Relaxed structures from a DFT study of Cd on Si's site in Si (Fd-3m)

They can include metastable forms, forms that only their symmetry keeps from distorting, and reference structures, such as a clean host or a free molecule. Many lattices were held, and may come from another functional. Learned potentials proposed many of the starting structures, and made any amorphous part.

A supercell with the defect (1 Cd and 215 Si atoms, charge +1, net moment 3 μB), relaxed in HSE06:
216
Lattice="16.3327 0 0 0 0 16.3327 0 -16.3327 0" pbc="T T T"
Si 11.566 -15.651 0.684
Si 0.683 -15.65 0.687
Si 6.13 -15.649 0.686
Si 3.405 -12.928 0.683
Si 8.847 -12.928 0.681
Si 14.289 -12.928 0.683
Si 0.684 -10.202 0.685
Si 6.125 -10.208 0.682
Si 11.568 -10.208 0.68
Si 3.404 -7.486 0.681
Si 8.847 -7.486 0.681
Si 14.287 -7.491 0.685
Si 0.682 -4.767 0.684
Si 6.125 -4.765 0.68
Si 11.566 -4.767 0.683
Si 3.405 -2.043 0.683
Si 8.842 -2.046 0.685
Si 14.289 -2.043 0.686
Si 4.766 -14.29 2.042
Si 10.206 -14.289 2.042
Si 15.65 -14.289 2.042
Si 2.043 -11.567 2.042
Si 7.486 -11.569 2.042
Si 12.928 -11.568 2.041
Si 4.763 -8.847 2.042
Si 10.207 -8.848 2.042
Si 15.652 -8.846 2.041
Si 2.043 -6.127 2.042
Si 7.484 -6.126 2.042
Si 12.93 -6.126 2.041
Si 4.764 -3.405 2.041
Si 10.207 -3.403 2.041
Si 15.652 -3.405 2.042
Si 2.044 -0.682 2.042
Si 7.486 -0.68 2.041
Si 12.927 -0.68 2.042
Si 3.403 -15.651 3.4
Si 14.289 -15.652 3.399
Si 8.841 -15.647 3.397
Si 0.681 -12.929 3.401
Si 6.125 -12.928 3.404
Si 11.566 -12.928 3.4
Si 3.404 -10.208 3.404
Si 8.846 -10.208 3.403
Si 14.287 -10.203 3.396
Si 0.685 -7.492 3.396
Si 6.125 -7.487 3.403
Si 11.567 -7.485 3.401
Si 3.404 -4.767 3.4
Si 8.848 -4.766 3.401
Si 14.291 -4.765 3.401
Si 0.681 -2.043 3.399
Si 6.13 -2.046 3.396
Si 11.568 -2.042 3.401
Si 15.658 -11.556 4.749
Si 15.648 -6.138 4.749
Si 4.777 -0.675 4.749
Si 10.194 -0.685 4.749
Si 2.043 -14.289 4.763
Si 7.486 -14.289 4.763
Si 12.929 -14.291 4.759
Si 4.764 -11.569 4.764
Si 10.207 -11.57 4.764
Si 2.043 -8.847 4.762
Si 7.485 -8.848 4.764
Si 12.927 -8.846 4.762
Si 4.763 -6.125 4.764
Si 10.207 -6.125 4.765
Si 2.042 -3.403 4.759
Si 7.487 -3.405 4.761
Si 12.926 -3.406 4.76
Si 15.652 -0.68 4.755
Si 0.677 -15.655 6.116
Si 6.126 -15.65 6.124
Si 11.545 -15.645 6.101
Si 3.403 -12.93 6.126
Si 8.844 -12.927 6.122
Si 14.286 -12.908 6.101
Si 0.683 -10.207 6.124
Si 6.124 -10.208 6.123
Si 11.566 -10.206 6.122
Si 3.405 -7.489 6.122
Si 8.846 -7.487 6.124
Si 14.29 -7.487 6.123
Si 0.687 -4.788 6.1
Si 6.127 -4.767 6.122
Si 11.569 -4.763 6.125
Si 3.425 -2.047 6.101
Si 8.845 -2.043 6.123
Si 14.292 -2.04 6.113
Si 4.765 -14.289 7.485
Si 10.203 -14.291 7.485
Si 15.662 -14.263 7.457
Si 2.044 -11.567 7.485
Si 7.484 -11.567 7.484
Si 12.931 -11.564 7.485
Si 4.765 -8.849 7.484
Si 10.206 -8.847 7.485
Si 15.651 -8.848 7.483
Si 2.042 -6.129 7.485
Si 7.486 -6.127 7.485
Si 12.926 -6.129 7.483
Si 4.768 -3.402 7.484
Si 10.203 -3.407 7.483
Si 15.64 -3.435 7.454
Si 2.07 -0.671 7.457
Si 7.484 -0.682 7.483
Si 12.898 -0.693 7.454
Si 14.157 -15.523 8.718
Si 0.81 -2.175 8.718
Si 3.413 -15.655 8.85
Si 8.841 -15.652 8.845
Si 0.678 -12.92 8.849
Si 6.126 -12.929 8.846
Si 11.545 -12.905 8.84
Si 3.404 -10.207 8.846
Si 8.84 -10.203 8.843
Si 14.29 -10.205 8.847
Si 0.681 -7.491 8.845
Si 6.13 -7.492 8.842
Si 11.567 -7.488 8.847
Si 3.428 -4.788 8.839
Si 8.844 -4.766 8.847
Si 14.292 -4.776 8.847
Si 6.128 -2.043 8.848
Si 11.556 -2.04 8.847
Si 2.071 -14.262 10.199
Si 7.484 -14.289 10.209
Si 12.898 -14.258 10.22
Si 4.777 -11.556 10.203
Si 10.194 -11.555 10.214
Si 15.653 -11.561 10.208
Si 2.043 -8.849 10.208
Si 7.486 -8.846 10.208
Si 12.927 -8.847 10.208
Si 4.778 -6.139 10.213
Si 10.194 -6.138 10.203
Si 15.651 -6.134 10.208
Si 2.075 -3.434 10.22
Si 7.486 -3.405 10.209
Si 12.901 -3.432 10.194
Si 4.771 -0.68 10.209
Si 10.198 -0.682 10.208
Cd 15.653 -0.679 10.207
Si 6.128 -15.652 11.571
Si 11.555 -15.652 11.566
Si 3.426 -12.907 11.575
Si 8.843 -12.928 11.571
Si 14.292 -12.918 11.568
Si 0.681 -10.205 11.571
Si 6.13 -10.203 11.572
Si 11.568 -10.205 11.57
Si 3.405 -7.49 11.571
Si 8.842 -7.491 11.574
Si 14.29 -7.491 11.571
Si 0.681 -4.778 11.566
Si 6.128 -4.765 11.571
Si 11.546 -4.786 11.573
Si 3.415 -2.04 11.569
Si 8.842 -2.043 11.571
Si 0.81 -15.523 11.704
Si 14.162 -2.17 11.7
Si 4.767 -14.291 12.93
Si 10.203 -14.288 12.935
Si 2.041 -11.566 12.93
Si 7.485 -11.567 12.933
Si 12.928 -11.564 12.934
Si 4.766 -8.848 12.933
Si 10.207 -8.846 12.931
Si 15.651 -8.848 12.933
Si 2.045 -6.13 12.934
Si 7.487 -6.125 12.932
Si 12.93 -6.128 12.929
Si 4.769 -3.405 12.934
Si 10.205 -3.403 12.929
Si 7.484 -0.682 12.933
Si 15.639 -14.26 12.962
Si 15.667 -3.433 12.959
Si 2.073 -0.693 12.962
Si 12.899 -0.666 12.959
Si 8.844 -15.653 14.294
Si 14.292 -15.652 14.304
Si 3.427 -15.646 14.315
Si 0.686 -12.906 14.315
Si 6.126 -12.929 14.294
Si 11.569 -12.93 14.292
Si 3.403 -10.206 14.293
Si 8.848 -10.208 14.293
Si 14.29 -10.206 14.294
Si 0.68 -7.489 14.293
Si 6.125 -7.484 14.293
Si 11.568 -7.487 14.293
Si 3.403 -4.763 14.292
Si 8.846 -4.766 14.293
Si 14.286 -4.786 14.313
Si 0.68 -2.04 14.304
Si 6.127 -2.043 14.294
Si 11.547 -2.047 14.313
Si 2.041 -14.291 15.655
Si 7.486 -14.29 15.654
Si 12.926 -14.288 15.657
Si 4.764 -11.569 15.652
Si 10.208 -11.569 15.653
Si 15.646 -11.555 15.667
Si 2.043 -8.846 15.654
Si 7.486 -8.847 15.653
Si 12.928 -8.846 15.653
Si 4.764 -6.125 15.653
Si 10.208 -6.125 15.651
Si 15.657 -6.137 15.665
Si 2.045 -3.407 15.657
Si 7.487 -3.405 15.654
Si 12.93 -3.403 15.656
Si 4.777 -0.686 15.667
Si 10.195 -0.676 15.666
Si 15.652 -0.68 15.663

A supercell with the defect (1 Cd and 215 Si atoms, charge +1, net moment 1 μB), relaxed in HSE06:
216
Lattice="16.3327 0 0 0 0 16.3327 0 -16.3327 0" pbc="T T T"
Si 0.68 -15.654 0.681
Si 11.568 -15.655 0.679
Si 6.133 -15.649 0.683
Si 3.407 -12.924 0.676
Si 8.849 -12.93 0.679
Si 14.291 -12.931 0.677
Si 0.683 -10.204 0.677
Si 6.125 -10.208 0.682
Si 11.568 -10.212 0.68
Si 3.4 -7.485 0.681
Si 8.844 -7.49 0.682
Si 14.284 -7.499 0.688
Si 0.68 -4.767 0.683
Si 6.12 -4.767 0.682
Si 11.56 -4.775 0.691
Si 3.403 -2.044 0.68
Si 8.834 -2.049 0.692
Si 14.287 -2.046 0.685
Si 4.769 -14.286 2.035
Si 10.21 -14.291 2.038
Si 15.651 -14.29 2.037
Si 2.046 -11.562 2.035
Si 7.488 -11.569 2.041
Si 12.93 -11.571 2.039
Si 4.763 -8.845 2.041
Si 10.208 -8.85 2.042
Si 15.654 -8.848 2.042
Si 2.041 -6.125 2.042
Si 7.483 -6.126 2.043
Si 12.929 -6.132 2.046
Si 4.761 -3.405 2.042
Si 10.203 -3.406 2.045
Si 15.651 -3.406 2.041
Si 2.043 -0.682 2.039
Si 7.485 -0.68 2.043
Si 12.927 -0.682 2.04
Si 14.289 -15.651 3.395
Si 3.408 -15.647 3.389
Si 8.845 -15.647 3.394
Si 0.684 -12.924 3.389
Si 6.127 -12.927 3.402
Si 11.567 -12.93 3.398
Si 3.404 -10.204 3.403
Si 8.846 -10.208 3.403
Si 14.287 -10.202 3.395
Si 0.683 -7.484 3.401
Si 6.123 -7.486 3.404
Si 11.567 -7.49 3.408
Si 3.401 -4.766 3.402
Si 8.844 -4.766 3.408
Si 14.29 -4.766 3.4
Si 0.681 -2.043 3.396
Si 6.131 -2.045 3.395
Si 11.567 -2.043 3.399
Si 2.053 -14.278 4.746
Si 15.664 -11.552 4.743
Si 4.785 -0.667 4.739
Si 10.195 -0.686 4.748
Si 15.653 -0.678 4.749
Si 7.492 -14.287 4.759
Si 12.93 -14.293 4.757
Si 4.768 -11.563 4.762
Si 10.211 -11.569 4.763
Si 2.043 -8.841 4.763
Si 7.487 -8.845 4.764
Si 12.932 -8.848 4.768
Si 4.761 -6.122 4.765
Si 10.207 -6.126 4.768
Si 15.648 -6.127 4.76
Si 2.04 -3.398 4.762
Si 7.483 -3.402 4.767
Si 12.925 -3.408 4.757
Si 0.69 -15.644 6.093
Si 6.135 -15.648 6.118
Si 11.546 -15.648 6.099
Si 3.408 -12.925 6.121
Si 8.848 -12.926 6.122
Si 14.289 -12.903 6.091
Si 0.683 -10.202 6.122
Si 6.125 -10.203 6.124
Si 11.568 -10.208 6.126
Si 3.401 -7.48 6.126
Si 8.847 -7.486 6.127
Si 14.291 -7.482 6.128
Si 0.68 -4.766 6.117
Si 6.125 -4.766 6.126
Si 11.57 -4.763 6.128
Si 3.439 -2.041 6.086
Si 8.848 -2.043 6.125
Si 14.289 -2.037 6.106
Si 15.677 -14.256 7.439
Si 2.098 -0.648 7.429
Si 4.782 -14.279 7.475
Si 10.207 -14.293 7.484
Si 2.049 -11.561 7.479
Si 7.491 -11.562 7.482
Si 12.936 -11.568 7.485
Si 4.763 -8.841 7.484
Si 10.21 -8.845 7.487
Si 15.653 -8.844 7.486
Si 2.036 -6.118 7.491
Si 7.486 -6.125 7.487
Si 12.931 -6.12 7.491
Si 4.767 -3.395 7.485
Si 10.207 -3.406 7.488
Si 15.635 -3.401 7.475
Si 7.489 -0.68 7.484
Si 12.897 -0.697 7.452
Si 14.188 -15.537 8.692
Si 0.825 -2.116 8.701
Si 8.846 -15.653 8.847
Si 3.434 -15.644 8.838
Si 0.686 -12.915 8.842
Si 6.136 -12.922 8.844
Si 11.563 -12.924 8.841
Si 3.406 -10.202 8.845
Si 8.849 -10.204 8.844
Si 14.292 -10.205 8.848
Si 0.679 -7.485 8.85
Si 6.126 -7.486 8.845
Si 11.569 -7.485 8.85
Si 3.411 -4.764 8.845
Si 8.846 -4.767 8.849
Si 6.132 -2.042 8.848
Si 14.288 -4.758 8.862
Si 11.563 -2.046 8.856
Si 2.088 -14.255 10.183
Si 7.488 -14.29 10.207
Si 12.923 -14.292 10.214
Si 4.784 -11.55 10.198
Si 10.207 -11.565 10.209
Si 15.655 -11.565 10.206
Si 2.041 -8.847 10.208
Si 7.485 -8.848 10.206
Si 12.929 -8.847 10.209
Si 4.768 -6.126 10.212
Si 10.187 -6.146 10.208
Si 15.648 -6.127 10.211
Si 2.05 -3.403 10.224
Si 7.488 -3.406 10.21
Si 12.891 -3.434 10.223
Si 4.776 -0.678 10.208
Si 10.202 -0.685 10.21
Cd 15.624 -0.701 10.238
Si 6.132 -15.651 11.571
Si 11.568 -15.67 11.572
Si 3.435 -12.902 11.572
Si 8.852 -12.933 11.567
Si 14.3 -12.933 11.561
Si 0.68 -10.206 11.569
Si 6.132 -10.201 11.573
Si 11.572 -10.211 11.568
Si 3.398 -7.481 11.567
Si 8.837 -7.499 11.577
Si 14.288 -7.489 11.573
Si 0.664 -4.76 11.573
Si 6.127 -4.766 11.571
Si 11.534 -4.796 11.582
Si 3.419 -2.037 11.571
Si 8.844 -2.046 11.573
Si 0.834 -15.536 11.673
Si 14.162 -2.151 11.702
Si 4.769 -14.293 12.928
Si 10.211 -14.295 12.93
Si 15.646 -14.291 12.938
Si 2.04 -11.571 12.926
Si 7.49 -11.571 12.928
Si 12.933 -11.576 12.927
Si 10.208 -8.854 12.931
Si 4.759 -8.844 12.928
Si 15.65 -8.849 12.931
Si 2.037 -6.121 12.931
Si 7.483 -6.131 12.933
Si 12.924 -6.134 12.935
Si 4.77 -3.406 12.935
Si 10.195 -3.411 12.937
Si 7.486 -0.683 12.933
Si 15.638 -3.436 12.972
Si 2.074 -0.696 12.964
Si 12.879 -0.698 12.981
Si 8.847 -15.655 14.292
Si 14.288 -15.668 14.293
Si 3.428 -15.648 14.314
Si 0.684 -12.925 14.298
Si 6.129 -12.93 14.291
Si 11.573 -12.935 14.289
Si 3.401 -10.207 14.29
Si 8.849 -10.212 14.292
Si 14.291 -10.212 14.288
Si 0.678 -7.487 14.291
Si 6.12 -7.487 14.293
Si 11.565 -7.496 14.295
Si 3.401 -4.763 14.291
Si 8.838 -4.772 14.297
Si 14.276 -4.796 14.326
Si 11.527 -2.058 14.333
Si 0.673 -2.047 14.299
Si 6.129 -2.044 14.295
Si 12.931 -14.295 15.65
Si 4.766 -11.566 15.646
Si 2.041 -8.845 15.65
Si 2.042 -14.293 15.652
Si 7.489 -14.291 15.651
Si 10.21 -11.573 15.651
Si 15.649 -11.565 15.653
Si 12.93 -8.856 15.651
Si 7.484 -8.85 15.651
Si 4.76 -6.126 15.654
Si 10.206 -6.13 15.652
Si 15.653 -6.145 15.672
Si 2.041 -3.406 15.655
Si 7.482 -3.409 15.658
Si 12.92 -3.411 15.667
Si 4.778 -0.687 15.666
Si 10.184 -0.681 15.676
Si 15.65 -0.685 15.659
